Relaxed structures from a DFT study of the etch step (*O)SiCl3 + HF(g) → *OH + SiCl3F(g) (HF breaking the last Si-O back bond; once the site has reacted with 2 HCl) on amorphous SiO2 with 4.1 OH per nm²

They can include metastable forms, forms that only their symmetry keeps from distorting, and reference structures, such as a clean host or a free molecule. Many lattices were held, and may come from another functional. Learned potentials proposed many of the starting structures, and made any amorphous part.

A slab (14 H, 59 O and 28 Si atoms), relaxed in r2SCAN+rVV10 with the first 34 atoms held:
101
Lattice="12.0481 0 0 -0.1842 12.0409 0 0 0 27.5" pbc="T T F"
H 6.495 8.504 6
H 1.397 2.37 6.221
H 5.891 4.253 6.189
H 11.44 11.547 6.236
O 0.269 11.59 6.618
O 0.771 2.226 6.933
O 8.161 3.645 7.092
H 10.634 4.226 7.212
Si 6.606 3.958 7.436
Si 6.571 8.685 7.449
Si 0.771 0.764 7.654
O 7.192 10.182 7.744
H 2.94 4.14 7.884
Si 9.444 3.98 8.027
O 5.941 2.668 8.148
O 7.549 7.546 8.092
O 5.076 8.57 8.086
O 2.237 0.405 8.21
O 6.488 5.182 8.481
O 9.145 0.083 8.704
O 11.695 0.874 8.784
O 9.067 5.368 8.81
O 3.884 10.753 8.875
O 9.703 2.679 8.951
Si 7.654 6.183 8.968
Si 7.948 10.878 9
Si 3.326 0.06 9.346
Si 10.2 1.178 9.301
Si 4.285 9.267 9.312
O 8.806 9.659 9.647
O 2.968 8.441 9.835
O 6.863 11.426 10.101
O 5.329 9.28 10.562
O 2.308 11.819 10.685
Si 2.939 4.27 9.352
O 2.971 5.868 9.499
Si 5.343 2.521 9.648
O 4.484 1.148 9.661
O 4.308 3.702 10.002
O 1.705 3.585 10.187
O 7.352 6.467 10.529
Si 2.87 7.024 10.594
O 6.578 2.682 10.683
O 10.26 1.042 10.905
Si 9.287 9.527 11.192
O 1.455 6.799 11.354
O 10.839 9.895 11.369
O 4.17 7.041 11.578
Si 1.276 3.25 11.73
Si 7.159 11.524 11.708
O 11.716 3.055 11.812
O 9.022 8.045 11.755
O 9.039 3.147 11.91
Si 7.698 7.137 11.95
Si 4.994 8.415 11.923
Si 7.522 2.543 11.992
O 7.758 0.961 12.15
Si 10.366 2.188 12.053
O 8.4 10.562 12.056
Si 2.054 0.278 12.15
O 2.046 1.905 12.246
O 0.362 11.795 12.319
O 6.445 8.022 12.502
O 1.684 4.529 12.672
Si 11.649 10.418 12.665
Si 1.213 6.084 12.791
O 5.976 11.151 12.756
O 4.023 9.246 12.904
O 8.017 6.047 13.089
O 0.624 9.229 13.055
O 6.743 3.065 13.314
O 11.731 6.149 13.345
O 2.801 11.614 13.273
O 10.382 1.471 13.495
O 2.034 7.046 13.837
H 7.178 3.695 13.921
O 10.653 10.833 13.873
Si 3.444 10.303 13.988
Si 1.295 8.44 14.309
H 6.538 1.469 14.355
Si 6.107 11.232 14.399
Si 10.621 0.26 14.555
Si 8.23 6.258 14.688
O 6.73 0.679 14.896
Si 11.32 6.559 14.886
O 2.376 9.48 14.913
O 4.644 10.806 14.939
O 9.738 6.78 14.963
O 7.19 10.18 15.002
O 7.978 4.735 15.234
H 8.055 10.573 15.223
H 8.494 0.604 15.307
O 0.091 7.931 15.281
H 7.204 8.212 15.252
O 11.979 0.526 15.404
O 7.181 7.25 15.392
O 9.323 0.132 15.52
H -0.004 1.341 15.905
O 11.705 5.37 15.927
H 7.871 4.599 16.178
H 0.517 5.421 16.349

A slab (14 H, 59 O and 28 Si atoms), relaxed in r2SCAN+rVV10 with the first 34 atoms held:
101
Lattice="12.0481 0 0 -0.1842 12.0409 0 0 0 27.5" pbc="T T F"
H 6.495 8.504 6
H 1.397 2.37 6.221
H 5.891 4.253 6.189
H 11.44 11.547 6.235
O 0.269 11.591 6.618
O 0.771 2.226 6.933
O 8.161 3.645 7.092
H 10.633 4.226 7.212
Si 6.606 3.958 7.436
Si 6.571 8.685 7.449
Si 0.771 0.764 7.654
O 7.192 10.182 7.743
H 2.94 4.14 7.884
Si 9.444 3.98 8.027
O 5.941 2.668 8.148
O 7.549 7.546 8.092
O 5.076 8.57 8.086
O 2.237 0.405 8.21
O 6.488 5.182 8.481
O 9.145 0.083 8.704
O 11.695 0.874 8.784
O 9.067 5.368 8.81
O 3.884 10.753 8.875
O 9.703 2.679 8.951
Si 7.654 6.183 8.968
Si 7.948 10.878 9
Si 3.326 0.06 9.347
Si 10.2 1.178 9.301
Si 4.285 9.267 9.312
O 8.806 9.659 9.647
O 2.968 8.441 9.835
O 6.863 11.426 10.101
O 5.329 9.28 10.562
O 2.308 11.819 10.685
Si 2.959 4.266 9.348
O 2.979 5.866 9.483
Si 5.35 2.514 9.645
O 4.481 1.149 9.657
O 4.331 3.708 10.004
O 1.731 3.571 10.178
O 7.333 6.467 10.527
Si 2.865 7.017 10.579
O 6.602 2.642 10.659
O 10.266 1.038 10.904
Si 9.244 9.529 11.209
O 1.446 6.787 11.331
O 10.78 9.927 11.425
O 4.167 7.028 11.564
Si 1.297 3.239 11.719
Si 7.121 11.54 11.716
O 11.735 3.065 11.775
O 9.002 8.034 11.758
O 9.061 3.15 11.887
Si 7.68 7.127 11.949
Si 4.978 8.406 11.913
Si 10.392 2.194 12.041
Si 7.549 2.54 11.968
O 8.302 10.508 12.08
Si 2.048 0.267 12.153
O 7.786 0.96 12.175
O 2.054 1.894 12.243
O 0.355 11.789 12.311
O 6.418 7.995 12.525
O 1.707 4.522 12.656
Si 11.605 10.448 12.711
O 5.883 11.25 12.726
Si 1.218 6.071 12.771
O 4 9.221 12.897
O 8.006 6.024 13.08
O 0.552 9.231 13.103
O 6.747 3.152 13.236
O 11.733 6.108 13.328
O 2.782 11.586 13.276
O 10.432 1.517 13.492
O 2.026 7.054 13.802
H 7.248 3.671 13.896
O 10.645 10.916 13.927
Si 3.42 10.272 13.987
H 6.284 1.743 14.225
Si 1.264 8.416 14.317
Si 5.942 11.501 14.364
Si 10.715 0.37 14.61
Si 8.29 6.189 14.665
O 6.117 0.989 14.82
Si 11.351 6.492 14.884
O 2.35 9.455 14.916
H 7.397 9.853 14.945
O 4.625 10.744 14.94
O 9.764 6.747 14.973
O 7.271 10.807 15.013
O 8.068 4.65 15.175
H 6.365 7.185 15.214
O 0.087 0.827 15.268
O 0.09 7.866 15.302
O 7.308 7.277 15.372
H 8.611 11.821 15.574
O 9.575 0.344 15.739
H 11.725 4.408 15.657
O 11.823 5.33 15.907
H 0.338 0.406 16.094
H 8.131 4.42 16.105
